Relaxed structures from a DFT study of these cases:
- a 2-atom In cluster on bare θ-TaN(0001), ending in Ta
- a single In adatom on bare θ-TaN(0001), ending in Ta
- a 3-atom In cluster on bare θ-TaN(0001), ending in Ta
- a 4-atom In cluster on bare θ-TaN(0001), ending in Ta

They can include metastable forms and reference structures, such as a clean host or a free molecule. Learned potentials proposed many of the starting structures, and made any amorphous part.

A slab (In3N36Ta48), relaxed in PBEsol with the first 36 atoms held:
87
Lattice="10.1499 0 0 -5.0749 8.79 0 0 0 27.1" pbc="T T F"
Ta 0 0 2
Ta 5.075 0 2
Ta 2.537 1.465 2
Ta 7.612 1.465 2
Ta 0 2.93 2
Ta 5.075 2.93 2
Ta -2.538 4.395 2
Ta 2.537 4.395 2
Ta 0 5.86 2
Ta 5.075 5.86 2
Ta -2.538 7.325 2
Ta 2.537 7.325 2
N 3.383 0 3.44
N 8.458 0 3.44
N 0.846 1.465 3.44
N 5.921 1.465 3.44
N -1.692 2.93 3.44
N 3.383 2.93 3.44
N 0.846 4.395 3.44
N 5.921 4.395 3.44
N -1.692 5.86 3.44
N 3.383 5.86 3.44
N -4.229 7.325 3.44
N 0.846 7.325 3.44
Ta 0 0 4.88
Ta 5.075 0 4.88
Ta 2.537 1.465 4.88
Ta 7.612 1.465 4.88
Ta 0 2.93 4.88
Ta 5.075 2.93 4.88
Ta -2.538 4.395 4.88
Ta 2.537 4.395 4.88
Ta 0 5.86 4.88
Ta 5.075 5.86 4.88
Ta -2.538 7.325 4.88
Ta 2.537 7.325 4.88
N 3.383 0 6.315
N 8.458 0.001 6.317
N 0.845 1.466 6.317
N 5.92 1.464 6.317
N -1.692 2.93 6.315
N 3.383 2.929 6.317
N 0.847 4.396 6.317
N 5.92 4.394 6.316
N -1.691 5.86 6.316
N 3.383 5.86 6.315
N -4.23 7.326 6.316
N 0.847 7.324 6.317
Ta -0.001 0 7.76
Ta 2.536 1.465 7.756
Ta 7.611 1.465 7.756
Ta 0 2.932 7.756
Ta 5.075 2.93 7.76
Ta -2.536 4.393 7.756
Ta 2.538 4.394 7.756
Ta 0 5.86 7.76
Ta 5.072 5.86 7.756
Ta -2.536 7.327 7.756
Ta 2.538 7.326 7.756
Ta 0 8.789 7.756
N 3.386 0.006 9.156
N 8.448 0.006 9.166
N 0.846 1.477 9.166
N 5.921 1.453 9.166
N -1.688 2.924 9.156
N 3.372 2.924 9.166
N 0.856 4.389 9.166
N 5.92 4.394 9.16
N -1.69 5.86 9.16
N 3.376 5.86 9.156
N -4.23 7.327 9.16
N 0.856 7.331 9.166
Ta -0.013 0.024 10.625
Ta 2.525 1.458 10.624
Ta 7.6 1.472 10.624
Ta -0.001 2.944 10.624
Ta 5.062 2.908 10.624
Ta 2.55 4.388 10.624
Ta 7.618 4.383 10.609
Ta 0.027 5.861 10.625
Ta 5.062 5.859 10.609
Ta -2.53 7.338 10.609
Ta 2.549 7.331 10.624
Ta 0 8.775 10.624
In 5.88 4.325 13.036
In -1.615 5.861 13.035
In -4.267 7.391 13.035

A slab (In3N36Ta48, net moment 4.2 μB), relaxed in r2SCAN+rVV10 with the first 36 atoms held:
87
Lattice="10.1499 0 0 -5.0749 8.79 0 0 0 27.1" pbc="T T F"
Ta 0 0 2
Ta 5.075 0 2
Ta 2.537 1.465 2
Ta 7.612 1.465 2
Ta 0 2.93 2
Ta 5.075 2.93 2
Ta -2.538 4.395 2
Ta 2.537 4.395 2
Ta 0 5.86 2
Ta 5.075 5.86 2
Ta -2.538 7.325 2
Ta 2.537 7.325 2
N 3.383 0 3.44
N 8.458 0 3.44
N 0.846 1.465 3.44
N 5.921 1.465 3.44
N -1.692 2.93 3.44
N 3.383 2.93 3.44
N 0.846 4.395 3.44
N 5.921 4.395 3.44
N -1.692 5.86 3.44
N 3.383 5.86 3.44
N -4.229 7.325 3.44
N 0.846 7.325 3.44
Ta 0 0 4.88
Ta 5.075 0 4.88
Ta 2.537 1.465 4.88
Ta 7.612 1.465 4.88
Ta 0 2.93 4.88
Ta 5.075 2.93 4.88
Ta -2.538 4.395 4.88
Ta 2.537 4.395 4.88
Ta 0 5.86 4.88
Ta 5.075 5.86 4.88
Ta -2.538 7.325 4.88
Ta 2.537 7.325 4.88
N 3.385 0.001 6.323
N 8.459 0 6.322
N 0.845 1.465 6.322
N 5.92 1.466 6.324
N -1.692 2.93 6.321
N 3.382 2.93 6.324
N 0.845 4.396 6.324
N 5.92 4.392 6.322
N -1.689 5.859 6.322
N 3.381 5.859 6.323
N -4.229 7.325 6.32
N 0.846 7.326 6.324
Ta 5.077 0.004 7.77
Ta 2.538 1.466 7.771
Ta 7.613 1.466 7.767
Ta -0.002 2.93 7.767
Ta 5.073 2.93 7.773
Ta -2.536 4.392 7.765
Ta 2.533 4.395 7.77
Ta 0.001 5.861 7.773
Ta 5.073 5.857 7.763
Ta -2.534 7.325 7.763
Ta 2.536 7.325 7.771
Ta -5.075 8.789 7.768
N 3.386 0.008 9.183
N 8.463 0.003 9.181
N 0.84 1.462 9.181
N 5.926 1.481 9.184
N -1.693 2.932 9.185
N 3.378 2.928 9.19
N 0.829 4.399 9.184
N 5.925 4.382 9.175
N -1.682 5.85 9.175
N 3.375 5.861 9.183
N -4.225 7.318 9.162
N 0.85 7.328 9.191
Ta 5.094 0.033 10.643
Ta 7.614 1.472 10.646
Ta -0.007 2.932 10.646
Ta -2.538 4.397 10.643
Ta 2.499 4.394 10.642
Ta 5.094 5.844 10.622
Ta -2.534 7.301 10.622
Ta 2.509 1.46 10.657
Ta 5.058 2.934 10.679
Ta 0.005 5.877 10.679
Ta 2.556 7.348 10.657
Ta -5.065 8.773 10.653
In 3.54 5.56 13.044
In -1.511 8.503 13.046
In -3.946 6.835 13.144

A slab (In3N36Ta48), relaxed in RPBE with the first 36 atoms held:
87
Lattice="10.1499 0 0 -5.0749 8.79 0 0 0 27.1" pbc="T T F"
Ta 0 0 2
Ta 5.075 0 2
Ta 2.537 1.465 2
Ta 7.612 1.465 2
Ta 0 2.93 2
Ta 5.075 2.93 2
Ta -2.538 4.395 2
Ta 2.537 4.395 2
Ta 0 5.86 2
Ta 5.075 5.86 2
Ta -2.538 7.325 2
Ta 2.537 7.325 2
N 3.383 0 3.44
N 8.458 0 3.44
N 0.846 1.465 3.44
N 5.921 1.465 3.44
N -1.692 2.93 3.44
N 3.383 2.93 3.44
N 0.846 4.395 3.44
N 5.921 4.395 3.44
N -1.692 5.86 3.44
N 3.383 5.86 3.44
N -4.229 7.325 3.44
N 0.846 7.325 3.44
Ta 0 0 4.88
Ta 5.075 0 4.88
Ta 2.537 1.465 4.88
Ta 7.612 1.465 4.88
Ta 0 2.93 4.88
Ta 5.075 2.93 4.88
Ta -2.538 4.395 4.88
Ta 2.537 4.395 4.88
Ta 0 5.86 4.88
Ta 5.075 5.86 4.88
Ta -2.538 7.325 4.88
Ta 2.537 7.325 4.88
N 3.384 0.001 6.345
N 8.459 0 6.345
N 0.845 1.465 6.345
N 5.92 1.466 6.346
N -1.692 2.93 6.344
N 3.382 2.93 6.346
N 0.845 4.396 6.346
N 5.92 4.393 6.345
N -1.69 5.86 6.345
N 3.382 5.86 6.345
N -4.229 7.325 6.344
N 0.846 7.326 6.346
Ta 5.076 0.003 7.813
Ta 2.538 1.466 7.815
Ta 7.613 1.466 7.81
Ta -0.002 2.93 7.81
Ta 5.073 2.93 7.816
Ta -2.537 4.393 7.809
Ta 2.534 4.395 7.813
Ta 0 5.861 7.816
Ta 5.074 5.858 7.809
Ta -2.535 7.325 7.809
Ta 2.536 7.324 7.815
Ta -5.075 8.789 7.813
N 8.462 0.003 9.248
N 0.841 1.463 9.247
N 5.925 1.48 9.249
N 0.83 4.398 9.249
N 5.923 4.384 9.244
N -1.684 5.853 9.244
N 3.377 5.86 9.249
N -4.226 7.32 9.234
N 3.386 0.005 9.25
N -1.694 2.934 9.251
N 3.379 2.928 9.255
N 0.85 7.327 9.255
Ta 5.092 0.026 10.725
Ta 2.51 1.458 10.741
Ta 7.613 1.474 10.73
Ta -0.007 2.934 10.729
Ta -2.54 4.399 10.727
Ta 2.505 4.393 10.724
Ta 5.088 5.847 10.717
Ta -2.533 7.307 10.717
Ta 2.557 7.344 10.742
Ta -5.067 8.776 10.74
Ta 5.059 2.934 10.758
Ta 0.004 5.875 10.758
In 3.48 5.508 13.247
In -1.443 8.547 13.246
In -3.959 6.86 13.334

A slab (In4N36Ta48), relaxed in PBEsol with the first 36 atoms held:
88
Lattice="10.1499 0 0 -5.0749 8.79 0 0 0 27.1" pbc="T T F"
Ta 0 0 2
Ta 5.075 0 2
Ta 2.537 1.465 2
Ta 7.612 1.465 2
Ta 0 2.93 2
Ta 5.075 2.93 2
Ta -2.538 4.395 2
Ta 2.537 4.395 2
Ta 0 5.86 2
Ta 5.075 5.86 2
Ta -2.538 7.325 2
Ta 2.537 7.325 2
N 3.383 0 3.44
N 8.458 0 3.44
N 0.846 1.465 3.44
N 5.921 1.465 3.44
N -1.692 2.93 3.44
N 3.383 2.93 3.44
N 0.846 4.395 3.44
N 5.921 4.395 3.44
N -1.692 5.86 3.44
N 3.383 5.86 3.44
N -4.229 7.325 3.44
N 0.846 7.325 3.44
Ta 0 0 4.88
Ta 5.075 0 4.88
Ta 2.537 1.465 4.88
Ta 7.612 1.465 4.88
Ta 0 2.93 4.88
Ta 5.075 2.93 4.88
Ta -2.538 4.395 4.88
Ta 2.537 4.395 4.88
Ta 0 5.86 4.88
Ta 5.075 5.86 4.88
Ta -2.538 7.325 4.88
Ta 2.537 7.325 4.88
N 3.384 0.002 6.318
N 8.457 0 6.319
N 0.845 1.467 6.319
N 5.921 1.465 6.318
N 3.383 2.93 6.317
N 8.457 2.929 6.319
N 0.846 4.393 6.318
N 5.92 4.396 6.317
N -1.692 5.86 6.316
N 3.383 5.86 6.318
N -4.229 7.326 6.316
N 0.848 7.325 6.318
Ta -0.001 0.002 7.756
Ta 5.077 0.001 7.757
Ta 2.537 1.467 7.757
Ta 7.61 1.464 7.76
Ta -0.001 2.929 7.762
Ta 5.075 2.93 7.755
Ta 2.538 4.393 7.755
Ta 7.611 4.395 7.757
Ta 0.001 5.858 7.752
Ta 5.076 5.86 7.757
Ta -2.537 7.327 7.752
Ta 2.536 7.326 7.762
N 3.394 0.015 9.16
N 0.848 1.478 9.168
N 5.91 1.463 9.171
N 3.389 2.918 9.167
N 8.452 2.932 9.17
N 0.843 4.381 9.17
N 5.919 4.395 9.168
N -1.696 5.86 9.153
N 3.389 5.858 9.164
N -4.227 7.326 9.156
N 0.849 7.328 9.167
N 3.376 8.786 9.174
Ta 0.014 0.005 10.6
Ta 2.549 1.467 10.63
Ta 7.605 1.464 10.624
Ta -0.025 2.925 10.65
Ta 5.077 2.931 10.615
Ta 2.543 4.381 10.603
Ta 7.601 4.395 10.626
Ta -0.025 5.851 10.587
Ta 5.074 5.871 10.622
Ta 2.543 7.295 10.644
Ta -2.521 7.351 10.606
Ta -0.002 8.787 10.63
In 8.594 0.138 13.031
In 1.32 5.157 13.056
In -1.34 6.434 13.093
In -3.892 7.858 13.097

A slab (In4N36Ta48), relaxed in PBEsol with the first 36 atoms held:
88
Lattice="10.1499 0 0 -5.0749 8.79 0 0 0 27.1" pbc="T T F"
Ta 0 0 2
Ta 5.075 0 2
Ta 2.537 1.465 2
Ta 7.612 1.465 2
Ta 0 2.93 2
Ta 5.075 2.93 2
Ta -2.538 4.395 2
Ta 2.537 4.395 2
Ta 0 5.86 2
Ta 5.075 5.86 2
Ta -2.538 7.325 2
Ta 2.537 7.325 2
N 3.383 0 3.44
N 8.458 0 3.44
N 0.846 1.465 3.44
N 5.921 1.465 3.44
N -1.692 2.93 3.44
N 3.383 2.93 3.44
N 0.846 4.395 3.44
N 5.921 4.395 3.44
N -1.692 5.86 3.44
N 3.383 5.86 3.44
N -4.229 7.325 3.44
N 0.846 7.325 3.44
Ta 0 0 4.88
Ta 5.075 0 4.88
Ta 2.537 1.465 4.88
Ta 7.612 1.465 4.88
Ta 0 2.93 4.88
Ta 5.075 2.93 4.88
Ta -2.538 4.395 4.88
Ta 2.537 4.395 4.88
Ta 0 5.86 4.88
Ta 5.075 5.86 4.88
Ta -2.538 7.325 4.88
Ta 2.537 7.325 4.88
N 3.383 0.002 6.317
N 8.459 0 6.316
N 0.846 1.465 6.317
N 5.921 1.465 6.315
N 3.384 2.93 6.318
N 8.457 2.929 6.316
N 0.845 4.396 6.316
N 5.921 4.395 6.316
N -1.693 5.861 6.318
N 3.383 5.859 6.316
N -4.228 7.326 6.316
N 0.845 7.324 6.317
Ta 2.537 1.467 7.76
Ta 7.611 1.464 7.758
Ta 0.001 2.932 7.756
Ta 5.076 2.931 7.756
Ta 2.538 4.394 7.757
Ta 7.611 4.394 7.759
Ta -0.004 5.862 7.759
Ta 5.075 5.859 7.753
Ta -2.537 7.328 7.759
Ta 2.538 7.324 7.756
Ta -5.072 8.789 7.759
Ta -0.002 8.788 7.756
N 3.386 0.003 9.17
N 0.848 1.472 9.167
N 5.914 1.465 9.154
N 3.392 2.941 9.171
N 8.456 2.929 9.165
N 0.851 4.4 9.157
N 5.913 4.401 9.166
N 3.389 5.846 9.158
N -1.704 5.87 9.166
N -4.221 7.317 9.161
N 0.838 7.32 9.169
N 3.388 8.785 9.154
Ta 5.079 0.012 10.613
Ta 7.596 1.44 10.615
Ta 2.559 1.494 10.625
Ta 5.079 2.93 10.627
Ta 0.002 2.954 10.605
Ta 2.535 4.397 10.634
Ta 7.599 4.407 10.621
Ta -0.026 5.852 10.628
Ta 5.082 5.863 10.614
Ta -2.539 7.336 10.64
Ta 2.547 7.295 10.612
Ta 5.081 8.764 10.619
In 0.878 1.427 13.034
In 8.383 2.947 13.038
In 0.92 7.088 13.045
In 3.453 8.589 13.098

A slab (In4N36Ta48), relaxed in PBEsol with the first 36 atoms held:
88
Lattice="10.1499 0 0 -5.0749 8.79 0 0 0 27.1" pbc="T T F"
Ta 0 0 2
Ta 5.075 0 2
Ta 2.537 1.465 2
Ta 7.612 1.465 2
Ta 0 2.93 2
Ta 5.075 2.93 2
Ta -2.538 4.395 2
Ta 2.537 4.395 2
Ta 0 5.86 2
Ta 5.075 5.86 2
Ta -2.538 7.325 2
Ta 2.537 7.325 2
N 3.383 0 3.44
N 8.458 0 3.44
N 0.846 1.465 3.44
N 5.921 1.465 3.44
N -1.692 2.93 3.44
N 3.383 2.93 3.44
N 0.846 4.395 3.44
N 5.921 4.395 3.44
N -1.692 5.86 3.44
N 3.383 5.86 3.44
N -4.229 7.325 3.44
N 0.846 7.325 3.44
Ta 0 0 4.88
Ta 5.075 0 4.88
Ta 2.537 1.465 4.88
Ta 7.612 1.465 4.88
Ta 0 2.93 4.88
Ta 5.075 2.93 4.88
Ta -2.538 4.395 4.88
Ta 2.537 4.395 4.88
Ta 0 5.86 4.88
Ta 5.075 5.86 4.88
Ta -2.538 7.325 4.88
Ta 2.537 7.325 4.88
N 8.457 0.001 6.317
N 0.845 1.467 6.317
N 5.92 1.463 6.317
N -1.692 2.931 6.319
N 3.385 2.93 6.317
N 0.848 4.395 6.317
N 5.922 4.395 6.319
N -1.692 5.859 6.319
N 3.385 5.861 6.317
N -4.23 7.327 6.317
N 0.845 7.324 6.317
N -1.693 8.789 6.317
Ta -0.003 0.005 7.754
Ta 2.537 1.465 7.754
Ta 7.611 1.464 7.757
Ta 0.001 2.931 7.757
Ta 5.075 2.929 7.757
Ta -2.538 4.395 7.762
Ta 2.543 4.395 7.754
Ta 0.001 5.859 7.757
Ta 5.075 5.862 7.757
Ta -2.539 7.326 7.757
Ta 2.537 7.325 7.754
Ta -0.003 8.785 7.754
N 3.38 0.001 9.161
N 5.908 1.444 9.155
N 0.848 1.468 9.161
N -1.69 2.927 9.171
N 3.384 2.927 9.162
N 0.871 4.395 9.155
N 5.918 4.395 9.171
N -1.69 5.863 9.171
N 3.384 5.864 9.162
N -4.242 7.347 9.154
N 0.848 7.323 9.162
N 3.38 8.789 9.162
Ta -0.016 0.028 10.627
Ta 2.538 1.465 10.616
Ta 7.581 1.451 10.612
Ta 0.028 2.95 10.611
Ta 5.078 2.896 10.612
Ta -2.538 4.395 10.629
Ta 2.569 4.395 10.627
Ta 0.028 5.841 10.612
Ta 5.078 5.895 10.611
Ta -2.568 7.34 10.612
Ta 2.537 7.325 10.616
Ta -0.016 8.763 10.627
In -1.588 2.758 13.066
In 5.719 4.398 13.066
In -1.591 6.036 13.067
In 7.611 4.394 15.394

A slab (In4N36Ta48, net moment 4.2 μB), relaxed in r2SCAN+rVV10 with the first 36 atoms held:
88
Lattice="10.1499 0 0 -5.0749 8.79 0 0 0 27.1" pbc="T T F"
Ta 0 0 2
Ta 5.075 0 2
Ta 2.537 1.465 2
Ta 7.612 1.465 2
Ta 0 2.93 2
Ta 5.075 2.93 2
Ta -2.538 4.395 2
Ta 2.537 4.395 2
Ta 0 5.86 2
Ta 5.075 5.86 2
Ta -2.538 7.325 2
Ta 2.537 7.325 2
N 3.383 0 3.44
N 8.458 0 3.44
N 0.846 1.465 3.44
N 5.921 1.465 3.44
N -1.692 2.93 3.44
N 3.383 2.93 3.44
N 0.846 4.395 3.44
N 5.921 4.395 3.44
N -1.692 5.86 3.44
N 3.383 5.86 3.44
N -4.229 7.325 3.44
N 0.846 7.325 3.44
Ta 0 0 4.88
Ta 5.075 0 4.88
Ta 2.537 1.465 4.88
Ta 7.612 1.465 4.88
Ta 0 2.93 4.88
Ta 5.075 2.93 4.88
Ta -2.538 4.395 4.88
Ta 2.537 4.395 4.88
Ta 0 5.86 4.88
Ta 5.075 5.86 4.88
Ta -2.538 7.325 4.88
Ta 2.537 7.325 4.88
N 3.384 0.001 6.324
N 8.457 0 6.326
N 0.845 1.467 6.324
N 5.92 1.465 6.324
N 3.383 2.93 6.323
N 8.457 2.93 6.325
N 0.846 4.393 6.324
N 5.92 4.396 6.323
N -1.692 5.86 6.323
N 3.383 5.86 6.325
N -4.229 7.325 6.323
N 0.847 7.325 6.324
Ta -0.001 0.002 7.766
Ta 5.077 0.001 7.769
Ta 2.537 1.467 7.768
Ta 7.609 1.464 7.771
Ta -0.001 2.929 7.774
Ta 5.074 2.93 7.766
Ta 2.538 4.393 7.767
Ta 7.611 4.395 7.768
Ta 0.002 5.858 7.764
Ta 5.075 5.86 7.769
Ta -2.537 7.326 7.763
Ta 2.536 7.326 7.774
N 3.393 0.013 9.177
N 0.847 1.475 9.185
N 5.909 1.464 9.187
N 3.389 2.917 9.184
N 8.453 2.933 9.189
N 0.844 4.381 9.188
N 5.92 4.395 9.186
N -1.693 5.859 9.171
N 3.389 5.86 9.185
N -4.228 7.325 9.172
N 0.851 7.328 9.186
N 3.375 8.786 9.191
Ta 7.599 1.466 10.647
Ta 5.074 2.933 10.646
Ta 2.547 4.38 10.634
Ta -0.023 5.851 10.619
Ta -2.521 7.349 10.632
Ta -5.061 8.788 10.623
Ta 5.073 0.001 10.661
Ta 2.549 1.466 10.657
Ta -0.027 2.922 10.677
Ta 7.6 4.394 10.655
Ta 5.076 5.868 10.655
Ta 2.545 7.299 10.676
In 8.651 0.283 13.072
In 1.296 5.12 13.09
In -1.332 6.46 13.135
In -3.877 7.888 13.139

A slab (In4N36Ta48), relaxed in RPBE with the first 36 atoms held:
88
Lattice="10.1499 0 0 -5.0749 8.79 0 0 0 27.1" pbc="T T F"
Ta 0 0 2
Ta 5.075 0 2
Ta 2.537 1.465 2
Ta 7.612 1.465 2
Ta 0 2.93 2
Ta 5.075 2.93 2
Ta -2.538 4.395 2
Ta 2.537 4.395 2
Ta 0 5.86 2
Ta 5.075 5.86 2
Ta -2.538 7.325 2
Ta 2.537 7.325 2
N 3.383 0 3.44
N 8.458 0 3.44
N 0.846 1.465 3.44
N 5.921 1.465 3.44
N -1.692 2.93 3.44
N 3.383 2.93 3.44
N 0.846 4.395 3.44
N 5.921 4.395 3.44
N -1.692 5.86 3.44
N 3.383 5.86 3.44
N -4.229 7.325 3.44
N 0.846 7.325 3.44
Ta 0 0 4.88
Ta 5.075 0 4.88
Ta 2.537 1.465 4.88
Ta 7.612 1.465 4.88
Ta 0 2.93 4.88
Ta 5.075 2.93 4.88
Ta -2.538 4.395 4.88
Ta 2.537 4.395 4.88
Ta 0 5.86 4.88
Ta 5.075 5.86 4.88
Ta -2.538 7.325 4.88
Ta 2.537 7.325 4.88
N 3.384 0.001 6.346
N 8.457 -0.001 6.346
N 0.845 1.466 6.346
N 5.92 1.465 6.346
N 3.383 2.93 6.345
N 8.457 2.93 6.346
N 0.846 4.394 6.346
N 5.921 4.396 6.345
N -1.692 5.861 6.345
N 3.384 5.859 6.346
N -4.229 7.325 6.345
N 0.847 7.325 6.346
Ta -0.001 0.001 7.81
Ta 5.076 0 7.813
Ta 2.537 1.467 7.813
Ta 7.61 1.464 7.811
Ta 0 2.929 7.816
Ta 5.074 2.93 7.809
Ta -2.538 4.396 7.812
Ta 2.538 4.393 7.811
Ta 0.001 5.86 7.81
Ta 5.075 5.86 7.813
Ta -2.537 7.327 7.811
Ta 2.537 7.325 7.816
N 3.391 0.013 9.248
N 3.388 2.919 9.25
N 8.454 2.933 9.249
N -1.693 5.861 9.242
N 3.388 5.859 9.25
N -4.227 7.324 9.243
N 0.844 1.472 9.252
N 5.909 1.463 9.251
N 0.844 4.385 9.254
N 5.92 4.395 9.251
N 0.852 7.328 9.252
N 3.376 8.784 9.255
Ta 5.074 0.001 10.745
Ta 2.543 1.467 10.747
Ta 7.599 1.461 10.723
Ta 5.076 2.931 10.727
Ta 2.54 4.378 10.72
Ta 7.608 4.397 10.739
Ta -0.012 5.854 10.71
Ta 5.078 5.863 10.739
Ta -2.522 7.351 10.73
Ta -5.073 8.784 10.712
Ta -0.03 2.922 10.757
Ta 2.546 7.295 10.756
In 8.583 0.406 13.269
In 1.198 4.754 13.273
In -1.354 6.37 13.322
In -3.932 7.867 13.321

A slab (In4N36Ta48, net moment 4.5 μB), relaxed in r2SCAN+rVV10 with the first 36 atoms held:
88
Lattice="10.1499 0 0 -5.0749 8.79 0 0 0 27.1" pbc="T T F"
Ta 0 0 2
Ta 5.075 0 2
Ta 2.537 1.465 2
Ta 7.612 1.465 2
Ta 0 2.93 2
Ta 5.075 2.93 2
Ta -2.538 4.395 2
Ta 2.537 4.395 2
Ta 0 5.86 2
Ta 5.075 5.86 2
Ta -2.538 7.325 2
Ta 2.537 7.325 2
N 3.383 0 3.44
N 8.458 0 3.44
N 0.846 1.465 3.44
N 5.921 1.465 3.44
N -1.692 2.93 3.44
N 3.383 2.93 3.44
N 0.846 4.395 3.44
N 5.921 4.395 3.44
N -1.692 5.86 3.44
N 3.383 5.86 3.44
N -4.229 7.325 3.44
N 0.846 7.325 3.44
Ta 0 0 4.88
Ta 5.075 0 4.88
Ta 2.537 1.465 4.88
Ta 7.612 1.465 4.88
Ta 0 2.93 4.88
Ta 5.075 2.93 4.88
Ta -2.538 4.395 4.88
Ta 2.537 4.395 4.88
Ta 0 5.86 4.88
Ta 5.075 5.86 4.88
Ta -2.538 7.325 4.88
Ta 2.537 7.325 4.88
N 8.457 0.001 6.323
N 0.845 1.466 6.323
N 5.92 1.463 6.323
N -1.692 2.931 6.325
N 3.384 2.93 6.323
N 0.848 4.395 6.323
N 5.921 4.395 6.325
N -1.692 5.859 6.325
N 3.384 5.86 6.323
N -4.23 7.327 6.323
N 0.845 7.324 6.323
N -1.693 8.789 6.323
Ta -0.003 0.005 7.767
Ta 2.537 1.465 7.766
Ta 7.611 1.464 7.769
Ta 0.001 2.931 7.769
Ta 5.075 2.929 7.769
Ta -2.538 4.395 7.774
Ta 2.543 4.395 7.767
Ta 0.001 5.859 7.769
Ta 5.075 5.862 7.769
Ta -2.539 7.326 7.769
Ta 2.537 7.325 7.766
Ta -0.003 8.785 7.767
N 3.379 0.002 9.179
N 5.909 1.444 9.173
N 0.849 1.467 9.179
N -1.691 2.929 9.187
N 3.383 2.926 9.179
N 0.87 4.395 9.172
N 5.919 4.395 9.187
N -1.691 5.862 9.187
N 3.383 5.864 9.179
N -4.242 7.346 9.172
N 0.849 7.323 9.179
N 3.379 8.788 9.179
Ta 7.582 1.45 10.64
Ta 2.537 1.465 10.648
Ta 0.028 2.949 10.64
Ta 5.077 2.896 10.64
Ta 0.028 5.841 10.64
Ta 5.077 5.894 10.64
Ta -2.568 7.34 10.64
Ta 2.537 7.325 10.648
Ta -0.016 0.028 10.659
Ta -2.538 4.395 10.661
Ta 2.57 4.395 10.659
Ta -0.017 8.762 10.659
In -1.586 2.752 13.104
In 5.713 4.397 13.104
In -1.588 6.041 13.104
In 7.612 4.394 15.428

A slab (In4N36Ta48), relaxed in RPBE with the first 36 atoms held:
88
Lattice="10.1499 0 0 -5.0749 8.79 0 0 0 27.1" pbc="T T F"
Ta 0 0 2
Ta 5.075 0 2
Ta 2.537 1.465 2
Ta 7.612 1.465 2
Ta 0 2.93 2
Ta 5.075 2.93 2
Ta -2.538 4.395 2
Ta 2.537 4.395 2
Ta 0 5.86 2
Ta 5.075 5.86 2
Ta -2.538 7.325 2
Ta 2.537 7.325 2
N 3.383 0 3.44
N 8.458 0 3.44
N 0.846 1.465 3.44
N 5.921 1.465 3.44
N -1.692 2.93 3.44
N 3.383 2.93 3.44
N 0.846 4.395 3.44
N 5.921 4.395 3.44
N -1.692 5.86 3.44
N 3.383 5.86 3.44
N -4.229 7.325 3.44
N 0.846 7.325 3.44
Ta 0 0 4.88
Ta 5.075 0 4.88
Ta 2.537 1.465 4.88
Ta 7.612 1.465 4.88
Ta 0 2.93 4.88
Ta 5.075 2.93 4.88
Ta -2.538 4.395 4.88
Ta 2.537 4.395 4.88
Ta 0 5.86 4.88
Ta 5.075 5.86 4.88
Ta -2.538 7.325 4.88
Ta 2.537 7.325 4.88
N 3.382 -0.001 6.346
N 8.457 0.001 6.346
N 0.845 1.466 6.346
N 5.92 1.463 6.346
N -1.692 2.93 6.346
N 3.384 2.93 6.346
N 0.847 4.395 6.346
N 5.921 4.395 6.346
N -1.692 5.86 6.346
N 3.384 5.86 6.346
N -4.23 7.327 6.346
N 0.846 7.324 6.346
Ta -0.002 0.003 7.812
Ta 2.537 1.465 7.81
Ta 7.611 1.464 7.812
Ta 0.001 2.93 7.812
Ta 5.075 2.929 7.812
Ta -2.538 4.395 7.815
Ta 2.541 4.395 7.812
Ta 0.001 5.86 7.812
Ta 5.075 5.861 7.812
Ta -2.538 7.326 7.812
Ta 2.537 7.325 7.81
Ta -0.002 8.787 7.812
N 3.38 0.001 9.249
N 5.911 1.449 9.243
N 0.848 1.467 9.249
N 3.384 2.927 9.249
N 0.865 4.395 9.243
N 3.384 5.863 9.249
N -4.239 7.341 9.243
N 0.848 7.323 9.249
N 3.38 8.789 9.249
N -1.691 2.928 9.252
N 5.918 4.395 9.252
N -1.691 5.862 9.252
Ta -0.013 0.023 10.749
Ta 2.537 1.465 10.73
Ta 7.588 1.459 10.726
Ta 0.017 2.948 10.726
Ta 5.082 2.906 10.726
Ta -2.538 4.395 10.733
Ta 2.563 4.395 10.749
Ta 0.017 5.842 10.726
Ta 5.082 5.884 10.726
Ta -2.562 7.331 10.726
Ta 2.537 7.325 10.73
Ta -0.013 8.767 10.749
In -1.558 2.701 13.323
In 5.655 4.396 13.323
In -1.559 6.091 13.324
In -2.538 4.396 15.876
